Relaxed structures from a DFT study of rock-salt MgO with 4 Be for Mg in 16 formula units; one quasi-random cell, (111) film clamped to the lattice of VN

They can include metastable forms, forms that only their symmetry keeps from distorting, and reference structures, such as a clean host or a free molecule. Many lattices were held, and may come from another functional. Learned potentials proposed many of the starting structures, and made any amorphous part.

A crystal, started in the rock salt structure (4 Be, 12 Mg and 16 O atoms), loosely relaxed in PBEsol while clamped as a (111) film:
32
Lattice="4.1783 4.1884 4.1466 4.1986 4.2061 -4.1424 -4.0063 4.0199 -4.1502" pbc="T T T"
O 0.32 8.244 -6.383
Be 1.875 7.86 -6.026
O 2.21 8.263 -4.509
O 0.132 6.125 -4.336
Mg 2.292 6.243 -4.171
Mg 0.222 8.234 -4.21
Mg 2.3 10.272 -4.221
O 2.408 4.194 -4.118
Be 4.172 12.017 -3.79
O 0.326 8.231 -2.198
O -1.894 2.132 -2.105
Mg 0.157 2.097 -2.054
O 0.246 4.161 -2.147
Mg 2.224 4.181 -2.064
Mg 0.089 6.143 -2.14
O 2.194 6.386 -2.102
Mg 4.303 6.36 -2.141
O 4.37 8.463 -2.075
O 2.416 10.328 -2.102
Be 3.9 9.918 -1.767
Be 1.781 7.928 -1.678
O 2.168 8.239 -0.186
Mg 0.084 4.19 -0.05
O 0.146 6.265 -0.06
O 4.278 6.278 -0.051
Mg 2.033 2.059 0.036
O 0.079 2.198 -0.018
O 2.209 4.227 -0.039
Mg 2.188 6.241 0.048
Mg 4.242 8.27 0.02
O 2.126 2.246 2.026
Mg 2.222 4.252 2.068

A crystal, started in the rock salt structure (4 Be, 12 Mg and 16 O atoms), loosely relaxed in PBEsol while clamped as a (111) film:
32
Lattice="4.058 4.264 4.4239 4.1586 4.2313 -4.05 -3.9663 3.9947 -4.2427" pbc="T T T"
Be 1.644 7.783 -6.568
O -1.677 6.128 -6.256
O 0.337 8.352 -6.041
Mg 0.076 4.165 -4.091
O 2.508 4.254 -4.119
Mg -1.792 6.119 -4.092
Mg 2.19 6.259 -4.131
Mg 0.237 8.221 -4.081
O -2.15 4.02 -4.003
Mg 2.268 10.386 -4.018
O 0.202 6.165 -3.949
O 4.248 10.251 -3.751
O 2.224 8.27 -3.711
Be 1.943 7.965 -2.175
Be 3.816 9.899 -2.209
O -1.892 2.131 -2.141
Mg 0.203 2.145 -2.115
O 0.32 4.129 -2.028
Mg 2.347 4.172 -2.033
Mg 0.119 6.115 -1.92
O 2.205 6.387 -1.879
Mg 4.284 6.361 -1.851
O 0.363 8.311 -1.779
O 4.227 8.45 -1.762
Be 0.126 0.345 -0.276
O 0.118 2.015 -0.003
Mg 0.104 4.046 -0.009
O 2.187 4.212 0.173
Mg 2.121 6.25 0.168
O 4.206 6.381 0.264
O 2.117 2.296 2.261
Mg 2.128 4.298 2.276

A crystal, started in the rock salt structure (4 Be, 12 Mg and 16 O atoms), relaxed in PBEsol while clamped as a (111) film:
32
Lattice="4.1936 4.1482 4.2793 4.2038 4.1927 -4.0982 -4.0115 4.0333 -4.1945" pbc="T T T"
Be 0.61 6.731 -6.693
O 0.217 8.103 -6.147
O 2.241 10.121 -6.114
Be 2.472 8.519 -5.776
O 2.255 8.228 -4.212
Mg 0.02 4.107 -4.121
Mg -1.895 6.104 -4.121
Mg 2.118 6.125 -4.088
Mg 0.194 8.126 -4.074
O 0.088 6.126 -3.986
Mg 4.264 8.254 -3.99
O 4.367 10.398 -3.917
Mg 2.2 4.019 -2.084
O -0.129 4.063 -2
O 2.157 6.009 -2.033
Mg 4.176 6.076 -2.014
Mg 0.165 6.175 -1.979
O 4.138 8.147 -1.983
O 2.194 10.158 -1.982
O 6.244 10.374 -2.001
Mg 6.209 8.312 -1.892
Be 2.668 8.663 -1.748
Be 0.527 8.452 -0.41
O 2.146 8.239 -0.245
O 0.024 1.838 -0.035
Mg 2.19 6.156 -0.039
O 2.073 4.063 0.086
O 4.185 6.166 0.118
O 6.189 8.235 0.142
Mg 6.282 6.26 0.195
Mg 4.111 6.19 2.15
O 4.051 4.158 2.281

A crystal, started in the rock salt structure (4 Be, 12 Mg and 16 O atoms), relaxed in r2SCAN+rVV10 while clamped as a (111) film:
32
Lattice="4.1771 4.1146 4.2446 4.2178 4.198 -4.1414 -4.0164 4.0705 -4.1978" pbc="T T T"
Be 0.63 6.783 -6.755
O 0.184 8.119 -6.186
O 2.242 10.139 -6.173
Be 2.515 8.562 -5.817
O 2.259 8.244 -4.279
Mg 0.023 4.123 -4.14
Mg -1.896 6.141 -4.132
Mg 2.114 6.136 -4.123
Mg 0.187 8.142 -4.125
O 0.083 6.144 -4.004
Mg 4.27 8.258 -4.043
O 4.366 10.38 -3.995
Mg 2.189 4.018 -2.111
O 2.151 6.002 -2.069
Mg 4.173 6.058 -2.062
O 6.232 10.361 -2.086
O -0.129 4.075 -2.019
Mg 0.162 6.195 -2.004
O 4.131 8.137 -2.039
Mg 6.205 8.302 -1.953
O 2.168 10.159 -2.041
Be 2.689 8.692 -1.792
Be 0.542 8.5 -0.492
O 2.137 8.247 -0.304
Mg 2.177 6.14 -0.08
O 0.024 1.844 -0.046
O 2.064 4.051 0.064
O 4.172 6.148 0.07
Mg 6.28 6.24 0.14
O 6.163 8.211 0.078
Mg 4.083 6.172 2.095
O 4.029 4.138 2.244

A crystal, started in the rock salt structure (4 Be, 12 Mg and 16 O atoms), relaxed in LDA while clamped as a (111) film:
32
Lattice="4.1377 4.0973 4.2144 4.1573 4.1506 -4.074 -3.9803 4.0147 -4.1502" pbc="T T T"
Be 0.588 6.67 -6.634
O 0.21 8.043 -6.104
O 2.2 10.038 -6.079
Be 2.416 8.439 -5.748
O 2.214 8.159 -4.188
Mg 0.013 4.077 -4.088
Mg -1.89 6.062 -4.09
Mg 2.085 6.076 -4.063
O 0.076 6.079 -3.963
Mg 0.175 8.063 -4.045
Mg 4.205 8.176 -3.981
O 4.3 10.297 -3.914
Mg 2.171 3.984 -2.073
O -0.14 4.032 -1.991
O 2.124 5.957 -2.029
Mg 4.124 6.02 -2.016
Mg 0.146 6.122 -1.972
O 4.08 8.072 -1.99
O 2.151 10.07 -1.988
O 6.161 10.271 -2.015
Mg 6.131 8.224 -1.906
Be 2.615 8.579 -1.762
Be 0.492 8.378 -0.419
O 2.101 8.164 -0.265
Mg 2.153 6.1 -0.054
O 0.02 1.828 -0.038
O 2.046 4.025 0.068
O 4.132 6.105 0.092
O 6.114 8.152 0.109
Mg 6.208 6.191 0.161
Mg 4.055 6.125 2.106
O 4 4.11 2.235
